Relaxed structures from a DFT study of C on O's site in HfZrO4 (P-1)

They can include metastable forms and reference structures, such as a clean host or a free molecule. Learned potentials proposed many of the starting structures, and made any amorphous part.

A periodic cell (CHf24O95Zr24, charge +1, atomic moments summing to 0.7 μB), relaxed in r2SCAN:
144
Lattice="4.2063 -10.4216 -5.2528 -4.2767 -10.3946 5.2606 -6.9153 -0.0147 -10.4522" pbc="T T T"
Zr -3.625 -10.642 -14.207
O -2.477 -9.107 -12.993
O -4.316 -11.316 -12.274
O -4.321 -6.118 -12.267
Zr -1.03 -10.383 -11.966
Hf -3.131 -7.61 -11.575
Hf -3.21 -12.865 -11.546
O -4.819 -8.715 -11.256
O -4.888 -13.939 -11.247
O -6.764 -16.891 -10.582
O -6.72 -11.702 -10.567
O -6.693 -6.501 -10.57
O -6.696 -1.288 -10.573
O -1.634 -11.789 -10.549
O -1.924 -9.171 -10.369
O -4.02 -17.154 -9.812
O -3.947 -12.154 -9.662
O -3.868 -6.966 -9.668
Hf -5.644 -18.355 -9.364
Hf -5.657 -13.235 -9.351
Hf -5.6 -8.035 -9.362
Hf -5.605 -2.837 -9.383
Hf -0.539 -7.976 -9.311
Zr -2.747 -15.828 -8.959
Zr -7.885 -15.83 -8.928
Zr -2.733 -10.666 -8.927
Zr -7.846 -10.637 -8.923
Zr -7.835 -5.456 -8.943
Zr -2.713 -5.423 -8.949
O 0.653 -9.543 -8.768
O -4.417 -4.314 -8.652
O -4.455 -14.698 -8.622
O -4.425 -9.534 -8.646
O -1.133 -11.77 -7.969
O -6.241 -6.565 -7.955
O -1.122 -6.572 -7.959
O -6.226 -1.37 -7.963
O -6.305 -16.946 -7.942
O -6.269 -11.761 -7.943
O -1.619 -14.257 -7.736
O -6.78 -14.249 -7.707
O -6.737 -9.061 -7.706
O -1.626 -9.052 -7.727
O -6.742 -3.865 -7.72
O 1.689 -11.282 -7.064
O -8.616 -6.188 -7.101
O -3.433 -16.466 -7.042
O -8.598 -11.329 -7.043
O -3.44 -11.302 -7.026
O -3.422 -6.093 -7.036
Zr -0.041 -10.205 -6.774
Zr -5.177 -15.381 -6.739
Zr -5.175 -10.194 -6.722
Zr -5.152 -4.997 -6.737
O -4 -19.104 -6.628
Hf -2.207 -17.966 -6.396
Hf -7.402 -12.782 -6.294
Hf -2.264 -12.811 -6.313
Hf -7.374 -7.589 -6.289
Hf -2.26 -7.599 -6.301
O 1.156 -8.687 -6.07
O -9.101 -13.889 -5.978
O -3.986 -13.878 -6.016
O -3.962 -8.688 -6.023
O -3.947 -3.5 -6.01
O -8.986 -8.828 -5.806
O -0.716 -16.896 -5.366
O -0.694 -11.696 -5.358
O -0.676 -6.486 -5.355
O -5.828 -16.915 -5.329
O -5.833 -11.702 -5.325
O -5.809 -6.51 -5.337
O -1.176 -14.35 -5.121
O -6.315 -14.336 -5.091
O -6.282 -9.135 -5.067
O -1.151 -9.138 -5.124
O -6.279 -3.947 -5.106
O -1.132 -3.928 -5.113
O -3.081 -17.43 -4.528
O 2.105 -12.149 -4.455
O 2.116 -6.938 -4.462
O -3.012 -12.163 -4.414
O -8.214 -12.036 -4.409
O -2.994 -6.946 -4.422
O -2.989 -1.75 -4.415
Hf 0.393 -13.239 -4.152
Hf 0.408 -8.024 -4.159
Hf -4.735 -13.225 -4.133
Hf -4.698 -8.042 -4.132
Hf -4.7 -2.836 -4.12
Zr -1.87 -15.865 -3.737
Zr -1.803 -10.643 -3.715
Zr -1.793 -5.432 -3.71
Zr -6.945 -10.637 -3.621
O -3.585 -14.767 -3.441
O 1.574 -14.729 -3.441
O -3.512 -9.543 -3.428
O 1.587 -9.528 -3.447
O -3.523 -4.338 -3.421
O -0.282 -16.98 -2.757
C -8.352 -8.884 -2.78
O -5.389 -11.761 -2.708
O -0.218 -11.784 -2.733
O -5.348 -6.556 -2.732
O -0.213 -6.564 -2.737
O -0.754 -19.47 -2.499
O -5.868 -14.259 -2.471
O -0.758 -14.285 -2.511
O -5.753 -9.055 -2.47
O -0.71 -9.063 -2.5
O -0.707 -3.846 -2.5
O -2.594 -16.526 -1.839
O -7.712 -11.34 -1.75
O -2.529 -11.306 -1.805
O -2.526 -6.092 -1.803
Zr -4.282 -15.378 -1.493
Zr 0.827 -15.412 -1.547
Zr -4.235 -10.198 -1.495
Zr 0.868 -10.193 -1.52
Zr -4.236 -4.965 -1.511
Zr 0.876 -4.979 -1.522
Hf -1.407 -18.011 -1.091
Hf -1.363 -12.806 -1.088
Hf -1.347 -7.594 -1.091
Hf -1.344 -2.377 -1.099
Hf -6.507 -12.817 -1.042
O -3.087 -13.881 -0.79
O -3.052 -8.696 -0.775
O -3.058 -3.455 -0.803
O -4.943 -11.682 -0.091
O -0.3 -19.518 0.11
O -0.298 -14.328 0.118
O -5.404 -9.112 0.126
O -0.245 -9.123 0.118
O -0.25 -3.92 0.106
O -2.142 -12.111 0.794
O -2.128 -6.917 0.767
Hf -3.846 -13.201 1.113
Hf -3.825 -8.016 1.101
Zr -6.072 -10.61 1.533
O -2.676 -14.708 1.83
O -2.618 -9.456 1.879
O -4.481 -11.743 2.521
Zr -3.375 -10.171 3.75

A periodic cell (CHf24O95Zr24, charge +3, atomic moments summing to 0.7 μB), relaxed in r2SCAN:
144
Lattice="4.2063 -10.4216 -5.2528 -4.2767 -10.3946 5.2606 -6.9153 -0.0147 -10.4522" pbc="T T T"
Zr -3.672 -10.695 -14.189
O -2.473 -9.121 -13.032
O -4.308 -11.312 -12.245
O -4.316 -6.093 -12.234
Zr -1.021 -10.348 -12
Hf -3.201 -12.86 -11.523
Hf -3.135 -7.593 -11.546
O -4.906 -13.893 -11.256
O -4.808 -8.713 -11.256
O -6.754 -16.922 -10.553
O -1.62 -11.71 -10.578
O -6.703 -1.304 -10.563
O -6.709 -11.725 -10.548
O -6.686 -6.506 -10.54
O -1.857 -9.134 -10.404
O -3.854 -6.973 -9.651
O -3.895 -12.217 -9.599
Hf -5.916 -18.419 -9.393
Hf -5.644 -13.256 -9.351
Hf -5.592 -8.033 -9.368
Hf -5.597 -2.828 -9.378
Hf -0.542 -7.952 -9.259
Zr -7.91 -15.812 -8.899
Zr -7.847 -10.659 -8.926
Zr -2.707 -10.652 -8.929
Zr -7.819 -5.45 -8.891
Zr -2.728 -5.403 -8.923
Zr -2.681 -15.787 -8.842
O 0.64 -9.548 -8.766
O -4.509 -14.91 -8.733
O -4.422 -9.554 -8.663
O -4.447 -4.331 -8.64
O -1.129 -11.786 -7.969
O -6.326 -16.986 -7.928
O -6.26 -11.771 -7.94
O -6.241 -6.589 -7.921
O -1.149 -6.557 -7.921
O -6.202 -1.347 -7.95
O -6.747 -14.256 -7.707
O -1.634 -14.278 -7.748
O -6.737 -9.068 -7.713
O -1.639 -9.049 -7.721
O -6.744 -3.854 -7.695
O 1.688 -11.286 -7.057
O -8.577 -11.304 -7.014
O -3.399 -11.268 -7.013
O -3.451 -6.077 -6.999
O -4.013 -18.929 -6.925
O -3.325 -16.339 -6.903
O -8.55 -6.147 -6.874
Zr -0.047 -10.212 -6.764
Zr -5.165 -15.412 -6.715
Zr -5.138 -10.217 -6.742
Zr -5.178 -5 -6.711
Hf -2.148 -17.958 -6.353
Hf -7.395 -12.797 -6.295
Hf -2.262 -12.811 -6.302
Hf -7.359 -7.709 -6.315
Hf -2.269 -7.59 -6.28
O -4.026 -13.828 -6.073
O 1.125 -8.671 -6.078
O -9.105 -13.876 -5.974
O -3.99 -8.654 -6.027
O -3.972 -3.447 -6.045
O -9.092 -8.726 -5.838
O -5.813 -16.899 -5.306
O -0.682 -16.883 -5.32
O -5.813 -11.712 -5.324
O -0.688 -11.699 -5.345
O -5.989 -6.511 -5.258
O -0.684 -6.471 -5.326
O -6.32 -14.338 -5.086
O -1.185 -14.348 -5.121
O -6.272 -9.178 -5.11
O -1.163 -9.132 -5.111
O -6.263 -3.934 -5.074
O -1.159 -3.904 -5.116
O -3.071 -17.468 -4.508
O -3.005 -12.174 -4.413
O 2.1 -12.189 -4.43
O -8.19 -12.039 -4.392
O 2.136 -6.957 -4.446
O -3.015 -6.93 -4.404
O -2.996 -1.722 -4.447
Hf 0.379 -13.257 -4.129
Hf -4.724 -13.238 -4.138
Hf -4.691 -8.043 -4.119
Hf 0.401 -8.021 -4.141
Hf -4.681 -2.821 -4.129
O -8.009 -7.493 -3.79
Zr -1.868 -15.858 -3.724
Zr -6.855 -10.662 -3.694
Zr -1.796 -10.644 -3.707
Zr -1.788 -5.42 -3.693
O -3.603 -14.787 -3.458
O 1.57 -14.769 -3.406
O -3.517 -9.549 -3.435
O 1.57 -9.546 -3.442
O -3.524 -4.319 -3.412
C -8.194 -8.672 -3.056
O -0.281 -16.977 -2.719
O -5.376 -11.769 -2.709
O -0.216 -11.79 -2.718
O -5.298 -6.559 -2.685
O -0.209 -6.563 -2.716
O -0.765 -19.467 -2.509
O -0.768 -14.289 -2.508
O -5.88 -14.247 -2.466
O -0.715 -9.058 -2.483
O -5.746 -9.045 -2.48
O -0.713 -3.843 -2.49
O -2.616 -16.52 -1.837
O -2.523 -11.298 -1.792
O -7.707 -11.204 -1.795
O -2.505 -6.077 -1.768
Zr -4.304 -15.366 -1.482
Zr 0.83 -15.411 -1.518
Zr -4.222 -10.187 -1.488
Zr 0.859 -10.198 -1.506
Zr -4.212 -4.968 -1.486
Zr 0.863 -4.981 -1.498
Hf -1.453 -18.008 -1.116
Hf -6.518 -12.786 -1.052
Hf -1.368 -12.812 -1.082
Hf -1.34 -7.596 -1.064
Hf -1.35 -2.387 -1.09
O -3.096 -13.881 -0.787
O -3.057 -8.672 -0.759
O -3.06 -3.459 -0.779
O -4.946 -11.665 -0.091
O -0.391 -19.57 0.09
O -0.297 -14.35 0.12
O -5.412 -9.096 0.121
O -0.235 -9.138 0.125
O -0.25 -3.938 0.134
O -2.138 -12.13 0.808
O -2.092 -6.942 0.854
Hf -3.859 -13.196 1.111
Hf -3.815 -8.011 1.13
Zr -6.078 -10.595 1.536
O -2.69 -14.707 1.842
O -2.63 -9.491 1.87
O -4.485 -11.742 2.525
Zr -3.393 -10.201 3.727

A periodic cell (CHf24O95Zr24, charge +6), relaxed in r2SCAN:
144
Lattice="4.2063 -10.4216 -5.2528 -4.2767 -10.3946 5.2606 -6.9153 -0.0147 -10.4522" pbc="T T T"
Zr -3.62 -10.662 -14.192
O -2.169 -9.147 -13.111
O -4.275 -11.285 -12.281
O -4.307 -6.057 -12.239
Zr -0.947 -10.329 -11.87
Hf -3.184 -12.846 -11.546
Hf -3.142 -7.597 -11.534
O -4.882 -13.91 -11.274
O -4.817 -8.698 -11.265
O -6.749 -16.894 -10.56
O -6.709 -11.692 -10.558
O -6.688 -6.493 -10.553
O -6.718 -1.269 -10.595
O -1.616 -11.732 -10.55
O -2.068 -9.166 -10.376
O -3.928 -12.175 -9.658
O -3.884 -6.934 -9.684
Hf -5.808 -18.246 -9.387
Hf -5.618 -13.252 -9.393
Hf -5.574 -8.022 -9.38
Hf -0.504 -8.028 -9.4
Hf -5.727 -2.875 -9.339
Zr -7.81 -10.561 -8.979
Zr -2.718 -15.874 -8.949
Zr -7.938 -15.804 -8.925
Zr -2.731 -10.655 -8.917
Zr -7.844 -5.485 -8.913
Zr -2.683 -5.44 -8.93
O -4.467 -14.835 -8.712
O 0.617 -9.565 -8.717
O -4.476 -9.561 -8.638
O -4.368 -4.19 -8.646
O -1.15 -11.812 -7.954
O -1.114 -6.577 -7.979
O -6.351 -16.983 -7.941
O -6.392 -11.795 -7.933
O -6.211 -6.578 -7.932
O -6.188 -1.394 -7.949
O -1.66 -14.33 -7.753
O -6.703 -14.32 -7.744
O -6.785 -9.083 -7.667
O -1.645 -9.074 -7.742
O -6.753 -3.886 -7.73
O -3.462 -16.579 -7.081
O 1.702 -11.278 -7.072
O -3.432 -6.09 -7.058
O -3.466 -11.34 -7.027
O -8.597 -6.259 -6.994
Zr -5.108 -15.462 -6.753
Zr -0.06 -10.202 -6.757
Zr -5.116 -4.954 -6.751
O -8.536 -11.214 -6.702
Zr -5.123 -10.21 -6.73
Hf -7.245 -13.029 -6.353
Hf -2.273 -18.042 -6.295
Hf -2.235 -12.834 -6.325
Hf -7.221 -7.571 -6.317
Hf -2.23 -7.598 -6.336
O -3.985 -19.176 -6.106
O 1.127 -8.671 -6.055
O -3.975 -13.921 -6.048
O -3.969 -8.669 -6.039
O -3.948 -3.47 -6.022
O -9.059 -13.758 -5.921
C -8.603 -10.685 -5.534
O -8.959 -9.456 -5.436
O -0.67 -6.475 -5.35
O -5.836 -16.912 -5.342
O -5.881 -11.767 -5.28
O -0.679 -11.708 -5.349
O -5.813 -6.488 -5.329
O -6.299 -14.359 -5.119
O -1.176 -14.357 -5.126
O -6.239 -9.165 -5.068
O -1.17 -9.136 -5.116
O -6.274 -3.947 -5.112
O -1.156 -3.903 -5.135
O -3.051 -17.376 -4.45
O -8.371 -11.423 -4.506
O 2.108 -6.911 -4.456
O -3.069 -1.701 -4.512
O -3 -12.16 -4.438
O 2.128 -12.172 -4.43
O -8.167 -7.165 -4.443
O -2.979 -6.926 -4.443
Hf -4.649 -13.283 -4.147
Hf 0.388 -13.243 -4.136
Hf -4.627 -8.005 -4.122
Hf 0.39 -8.015 -4.145
Hf -4.724 -2.859 -4.114
Zr -1.835 -15.849 -3.726
Zr -1.792 -10.648 -3.717
Zr -1.788 -5.413 -3.708
Zr -6.542 -10.625 -3.559
O -3.556 -14.768 -3.423
O 1.587 -14.758 -3.418
O -3.546 -9.557 -3.397
O 1.65 -9.486 -3.44
O -3.515 -4.313 -3.409
O -0.261 -16.969 -2.719
O -5.219 -11.816 -2.679
O -0.199 -11.763 -2.734
O -5.35 -6.597 -2.716
O -0.187 -6.521 -2.721
O -0.927 -19.41 -2.571
O -5.873 -14.253 -2.499
O -0.737 -14.256 -2.502
O -0.687 -9.042 -2.506
O -0.695 -3.818 -2.502
O -5.808 -9.087 -2.445
O -7.68 -11.283 -1.972
O -2.584 -16.449 -1.807
O -2.482 -11.292 -1.774
O -2.534 -6.116 -1.815
Zr -4.298 -15.374 -1.493
Zr 0.834 -15.393 -1.549
Zr 0.882 -10.194 -1.543
Zr -4.255 -5.01 -1.512
Zr 0.879 -4.965 -1.513
Zr -4.149 -10.193 -1.423
Hf -1.5 -17.953 -1.096
Hf -6.504 -12.83 -1.058
Hf -1.341 -12.807 -1.073
Hf -1.322 -7.567 -1.095
Hf -1.418 -2.41 -1.094
O -3.074 -13.861 -0.752
O -3.07 -3.489 -0.779
O -2.978 -8.725 -0.701
O -4.968 -11.683 -0.099
O -4.908 -6.501 -0.09
O -0.317 -19.453 0.016
O -0.291 -14.329 0.118
O -5.362 -9.126 0.126
O -0.23 -9.125 0.121
O -0.241 -3.932 0.12
O -2.113 -6.922 0.791
O -2.149 -12.038 0.897
Hf -3.851 -13.191 1.086
Hf -3.829 -7.97 1.097
Zr -6.182 -10.611 1.457
O -2.649 -14.638 1.88
O -2.636 -9.416 2.06
O -4.527 -11.709 2.48
Zr -3.793 -10.17 3.584

A periodic cell (CHf24O95Zr24, charge +5, atomic moments summing to 0.7 μB), relaxed in r2SCAN:
144
Lattice="4.2063 -10.4216 -5.2528 -4.2767 -10.3946 5.2606 -6.9153 -0.0147 -10.4522" pbc="T T T"
Zr -3.623 -10.661 -14.183
O -2.162 -9.135 -13.108
O -4.293 -11.282 -12.274
O -4.307 -6.06 -12.245
Zr -0.94 -10.321 -11.871
Hf -3.178 -12.835 -11.547
Hf -3.133 -7.587 -11.538
O -4.876 -13.906 -11.272
O -4.81 -8.69 -11.257
O -6.736 -16.905 -10.562
O -6.71 -11.687 -10.557
O -6.687 -6.484 -10.553
O -6.748 -1.275 -10.582
O -1.609 -11.719 -10.547
O -2.063 -9.154 -10.371
O -3.926 -12.16 -9.66
O -3.885 -6.914 -9.688
Hf -5.786 -18.261 -9.398
Hf -5.615 -13.241 -9.391
Hf -5.576 -8.012 -9.37
Hf -0.493 -8.022 -9.4
Hf -5.698 -2.827 -9.356
Zr -2.712 -15.858 -8.945
Zr -7.928 -15.804 -8.927
Zr -7.811 -10.565 -8.947
Zr -2.723 -10.648 -8.919
Zr -7.835 -5.469 -8.908
Zr -2.683 -5.418 -8.933
O -4.46 -14.81 -8.7
O 0.646 -9.544 -8.707
O -4.456 -9.539 -8.633
O -4.361 -4.169 -8.648
O -1.141 -11.796 -7.953
O -1.109 -6.563 -7.983
O -6.34 -16.977 -7.949
O -6.35 -11.786 -7.937
O -6.217 -6.569 -7.929
O -6.213 -1.385 -7.926
O -6.713 -14.302 -7.741
O -1.647 -14.31 -7.746
O -6.762 -9.069 -7.662
O -1.626 -9.063 -7.742
O -6.742 -3.872 -7.728
O -3.45 -16.552 -7.065
O 1.692 -11.293 -7.077
O -3.428 -6.078 -7.064
O -3.456 -11.326 -7.027
O -8.596 -6.25 -6.986
Zr -5.11 -15.444 -6.751
O -8.552 -11.214 -6.753
Zr -0.05 -10.197 -6.757
Zr -5.116 -4.941 -6.752
Zr -5.114 -10.183 -6.728
Hf -7.26 -12.984 -6.369
Hf -2.271 -18.04 -6.307
Hf -2.234 -12.82 -6.32
Hf -7.243 -7.578 -6.29
Hf -2.22 -7.58 -6.337
O -3.993 -19.153 -6.104
O -3.971 -13.907 -6.04
O -3.929 -8.665 -6.036
O 1.145 -8.677 -6.049
O -3.943 -3.456 -6.02
O -9.054 -13.769 -5.934
C -8.341 -10.593 -5.56
O -8.903 -9.343 -5.517
O -5.836 -16.897 -5.34
O -0.702 -16.912 -5.344
O -5.861 -11.76 -5.293
O -0.681 -11.698 -5.343
O -5.816 -6.465 -5.332
O -0.655 -6.466 -5.35
O -6.306 -14.332 -5.123
O -1.177 -14.346 -5.121
O -6.17 -9.101 -5.063
O -1.156 -9.125 -5.113
O -6.265 -3.928 -5.106
O -1.149 -3.895 -5.13
O -3.046 -17.365 -4.453
O -8.475 -11.422 -4.484
O -2.971 -6.897 -4.455
O 2.118 -6.91 -4.46
O -3.05 -1.682 -4.509
O 2.107 -12.152 -4.428
O -3.005 -12.141 -4.434
O -8.152 -7.116 -4.407
Hf -4.66 -13.264 -4.14
Hf 0.387 -13.235 -4.133
Hf -4.621 -7.986 -4.117
Hf 0.4 -8.008 -4.142
Hf -4.707 -2.84 -4.112
Zr -1.835 -15.844 -3.725
Zr -1.792 -10.634 -3.709
Zr -1.78 -5.401 -3.707
Zr -6.628 -10.614 -3.648
O -3.551 -14.749 -3.418
O 1.59 -14.745 -3.411
O -3.525 -9.52 -3.386
O 1.654 -9.472 -3.424
O -3.506 -4.297 -3.402
O -0.264 -16.964 -2.723
O -5.269 -11.783 -2.711
O -0.208 -11.754 -2.727
O -5.343 -6.582 -2.713
O -0.187 -6.52 -2.72
O -0.867 -19.427 -2.547
O -5.86 -14.239 -2.493
O -0.734 -14.247 -2.498
O -5.835 -9.087 -2.468
O -0.686 -9.035 -2.497
O -0.692 -3.815 -2.496
O -7.689 -11.267 -1.959
O -2.579 -16.46 -1.809
O -2.506 -11.293 -1.779
O -2.531 -6.109 -1.815
Zr -4.288 -15.363 -1.491
Zr 0.838 -15.392 -1.547
Zr 0.878 -10.18 -1.528
Zr -4.25 -5 -1.505
Zr 0.883 -4.953 -1.507
Zr -4.184 -10.182 -1.448
Hf -1.479 -17.964 -1.1
Hf -6.505 -12.804 -1.068
Hf -1.348 -12.792 -1.069
Hf -1.33 -7.565 -1.087
Hf -1.407 -2.401 -1.087
O -3.063 -3.488 -0.767
O -3.069 -13.859 -0.747
O -2.995 -8.716 -0.711
O -4.96 -11.676 -0.102
O -0.31 -19.467 0.036
O -0.283 -14.329 0.115
O -5.365 -9.114 0.126
O -0.228 -9.116 0.137
O -0.229 -3.919 0.128
O -2.111 -6.911 0.793
O -2.134 -12.051 0.896
Hf -3.848 -13.181 1.097
Hf -3.819 -7.976 1.106
Zr -6.144 -10.6 1.482
O -2.651 -14.644 1.877
O -2.617 -9.416 2.026
O -4.505 -11.703 2.501
Zr -3.692 -10.183 3.645

A periodic cell (CHf24O95Zr24, charge +2), relaxed in r2SCAN:
144
Lattice="4.2063 -10.4216 -5.2528 -4.2767 -10.3946 5.2606 -6.9153 -0.0147 -10.4522" pbc="T T T"
Zr -3.59 -10.643 -14.198
O -2.334 -9.1 -12.98
O -4.304 -11.278 -12.261
O -4.299 -6.075 -12.253
Zr -0.941 -10.273 -11.874
Hf -3.125 -7.596 -11.556
Hf -3.185 -12.82 -11.542
O -4.891 -13.887 -11.283
O -4.826 -8.684 -11.266
O -6.72 -16.956 -10.562
O -6.717 -11.706 -10.571
O -1.598 -11.701 -10.551
O -6.698 -6.489 -10.566
O -6.755 -1.339 -10.584
O -2.056 -9.148 -10.336
O -3.917 -12.165 -9.654
O -3.901 -6.919 -9.671
Hf -5.703 -18.471 -9.431
Hf -5.627 -13.242 -9.397
Hf -5.607 -8.018 -9.372
Hf -0.492 -8.022 -9.379
Hf -5.748 -2.868 -9.355
Zr -7.877 -15.862 -8.938
Zr -2.742 -15.863 -8.944
Zr -7.856 -10.629 -8.932
Zr -2.732 -10.645 -8.911
Zr -7.858 -5.473 -8.913
Zr -2.711 -5.415 -8.95
O -4.479 -14.783 -8.686
O 0.667 -9.541 -8.696
O -4.447 -9.53 -8.64
O -4.386 -4.179 -8.629
O -6.31 -16.998 -7.966
O -6.249 -11.775 -7.959
O -1.154 -11.784 -7.952
O -1.131 -6.563 -7.981
O -6.237 -6.558 -7.948
O -6.222 -1.389 -7.916
O -6.763 -14.261 -7.751
O -1.645 -14.282 -7.735
O -6.749 -9.056 -7.701
O -1.63 -9.055 -7.732
O -6.767 -3.865 -7.728
O 1.67 -11.294 -7.058
O -3.448 -16.488 -7.013
O -8.583 -11.341 -7.038
O -3.468 -11.297 -7.011
O -8.561 -6.112 -6.981
O -3.438 -6.07 -7.046
Zr -5.174 -15.421 -6.755
Zr -0.056 -10.192 -6.76
Zr -5.164 -10.172 -6.742
Zr -5.147 -4.96 -6.738
Hf -7.364 -12.853 -6.432
Hf -2.283 -17.999 -6.299
Hf -2.271 -12.813 -6.315
Hf -7.356 -7.594 -6.292
Hf -2.247 -7.581 -6.331
O -4.014 -19.107 -6.088
O 1.127 -8.666 -6.064
O -4.019 -13.874 -6.043
O -9.064 -8.717 -6.003
O -3.968 -8.653 -6.04
O -3.952 -3.464 -6.006
O -9.081 -13.805 -5.897
O -0.682 -6.473 -5.35
O -5.844 -16.89 -5.334
O -0.717 -16.897 -5.338
O -5.99 -11.723 -5.282
O -0.713 -11.692 -5.341
O -5.82 -6.469 -5.327
O -6.346 -14.319 -5.121
O -1.196 -14.335 -5.119
O -6.248 -9.121 -5.086
O -1.175 -9.126 -5.116
O -6.279 -3.923 -5.103
O -1.144 -3.907 -5.115
O 2.11 -6.923 -4.462
O -3.048 -17.364 -4.428
O 2.107 -12.154 -4.424
O -3.05 -12.14 -4.428
O -8.565 -11.4 -4.41
O -2.991 -6.918 -4.431
O -3.014 -1.708 -4.447
O -8.115 -7.051 -4.341
Hf 0.404 -8.019 -4.154
Hf -4.73 -13.255 -4.135
Hf 0.388 -13.228 -4.139
C -9.036 -10.219 -4.14
Hf -4.675 -7.977 -4.135
Hf -4.707 -2.83 -4.109
Zr -1.844 -15.835 -3.71
Zr -1.828 -10.632 -3.717
Zr -1.789 -5.41 -3.699
Zr -6.735 -10.549 -3.621
O 1.553 -14.758 -3.435
O -3.584 -14.747 -3.435
O -3.574 -9.534 -3.419
O 1.612 -9.507 -3.439
O -3.522 -4.313 -3.406
O -0.266 -16.974 -2.727
O -5.324 -11.779 -2.686
O -0.238 -11.759 -2.735
O -5.355 -6.563 -2.707
O -0.199 -6.541 -2.727
O -0.765 -19.47 -2.507
O -0.751 -14.259 -2.505
O -5.882 -14.243 -2.482
O -5.85 -9.043 -2.459
O -0.718 -9.044 -2.507
O -0.696 -3.844 -2.489
O -2.576 -16.476 -1.802
O -7.693 -11.277 -1.85
O -2.53 -11.28 -1.789
O -2.525 -6.085 -1.791
Zr -4.293 -15.379 -1.498
Zr 0.824 -15.406 -1.529
Zr -4.219 -10.18 -1.463
Zr 0.869 -10.181 -1.529
Zr -4.261 -4.986 -1.499
Zr 0.896 -4.97 -1.518
Hf -1.426 -18.014 -1.104
Hf -1.371 -12.8 -1.085
Hf -1.34 -7.584 -1.086
Hf -1.391 -2.381 -1.104
Hf -6.509 -12.795 -1.042
O -3.095 -13.872 -0.782
O -3.055 -8.668 -0.777
O -3.08 -3.467 -0.781
O -4.945 -11.67 -0.083
O -0.412 -19.504 0.074
O -0.287 -14.359 0.102
O -5.392 -9.114 0.137
O -0.245 -9.121 0.115
O -0.264 -3.945 0.125
O -2.129 -12.124 0.801
O -2.107 -6.953 0.821
Hf -3.84 -13.198 1.112
Hf -3.832 -8.016 1.12
Zr -6.076 -10.604 1.543
O -2.66 -9.52 1.84
O -2.647 -14.678 1.864
O -4.496 -11.743 2.521
Zr -3.403 -10.209 3.746

A periodic cell (CHf12O47Zr12, charge +2), relaxed in r2SCAN:
72
Lattice="-6.0065 5.1987 -5.2178 -6.0416 -5.2094 -5.2139 -3.3502 0.0228 10.493" pbc="T T T"
O -8.586 -0.825 -7.084
Zr -10.338 0.194 -6.703
Hf -7.436 -2.354 -6.339
Hf -7.318 2.803 -6.332
O -9.099 1.752 -6.149
O -10.941 -1.266 -5.318
O -6.393 -3.95 -5.143
O -11.4 1.271 -5.11
O -6.252 1.301 -5.111
O -8.109 -1.747 -4.426
O -8.106 3.407 -4.442
Hf -9.84 2.398 -4.164
Hf -9.841 -2.817 -4.115
Hf -5.036 -2.791 -4.109
Zr -12.071 -0.23 -3.673
Zr -6.951 -0.163 -3.705
O -8.685 0.87 -3.458
O -10.483 -1.363 -2.71
O -5.391 -1.341 -2.696
O -5.311 3.883 -2.731
O -5.876 -3.879 -2.516
O -10.969 1.35 -2.504
O -5.811 1.377 -2.501
O -7.661 -0.87 -1.79
O -7.665 4.295 -1.797
O -12.764 -0.852 -1.74
O -2.461 -0.801 -1.744
Zr -9.361 0.209 -1.511
Zr -4.247 0.215 -1.51
Zr -14.486 0.228 -1.443
Hf -6.502 -2.369 -1.053
Hf -6.467 2.808 -1.077
O -3.104 1.802 -0.86
O -8.181 -3.495 -0.767
O -8.177 1.741 -0.785
O -9.988 -1.289 -0.093
O -4.901 -1.271 -0.107
O -10.466 1.26 0.1
O -5.373 1.283 0.141
O -7.21 -1.724 0.829
O -7.241 3.498 0.81
O -12.357 -1.668 0.861
Hf -8.917 -2.805 1.116
Hf -8.913 2.381 1.123
Zr -0.965 -0.272 1.507
Zr -11.034 -0.24 1.551
Zr -6.009 -0.206 1.556
O -7.724 0.879 1.833
O -2.663 0.86 1.796
C -12.453 1.573 1.772
O -7.752 -4.277 1.891
O -4.44 -1.387 2.511
O -9.521 3.875 2.548
O -9.543 -1.355 2.562
O -10.102 -3.837 2.752
O -9.976 1.375 2.772
O -4.936 1.351 2.772
O -6.725 -0.909 3.559
Zr -3.374 0.219 3.738
Zr -8.432 0.251 3.769
Hf -5.55 -2.482 4.091
Hf -5.55 2.837 4.171
O -7.266 1.782 4.468
O -7.311 -3.451 4.617
O -4.207 -1.28 5.18
O -9.179 -1.226 5.15
O -9.119 3.941 5.166
O -4.457 1.304 5.384
Hf -8.02 2.424 6.351
O -6.235 -2.373 6.676
Zr -5.064 -0.12 6.867
O -6.899 0.775 6.98
